Relaxed surfaces of BeOCu13 (P-3m1)

Miller indices refer to the conventional cell with roughly a = 2.6 Å, c = 60.0 Å. A slab's termination, or an adsorbate's site, needn't be the most stable one. Unless it was free, the lattice is the bulk crystal's, which may come from another functional.

A (0001) slab (2 Be, 26 Cu and 2 O atoms), relaxed in r2SCAN:
30
Lattice="2.5562 0 0 -1.2781 2.2137 0 0 0 71.5338" pbc="T T F"
O 1.278 0.738 7.071
Be 0 1.476 7.095
Cu 1.278 0.738 10.147
Cu 0 1.476 12.176
Cu 1.278 0.738 14.233
Cu 0 1.476 16.295
Cu 1.278 0.738 18.35
Cu 0 0 20.401
Cu 0 1.476 22.45
Cu 1.278 0.738 24.5
Cu 0 0 26.549
Cu 0 1.476 28.598
Cu 1.278 0.738 30.646
Cu 0 0 32.694
Cu 0 1.476 34.743
Cu 1.278 0.738 36.791
Cu 0 0 38.84
Cu 0 1.476 40.887
Cu 1.278 0.738 42.936
Cu 0 0 44.985
Cu 0 1.476 47.033
Cu 1.278 0.738 49.084
Cu 0 0 51.133
Cu 0 1.476 53.184
Cu 1.278 0.738 55.239
Cu 0 1.476 57.301
Cu 1.278 0.738 59.358
Cu 0 1.476 61.387
Be 1.278 0.738 64.439
O 0 1.476 64.463
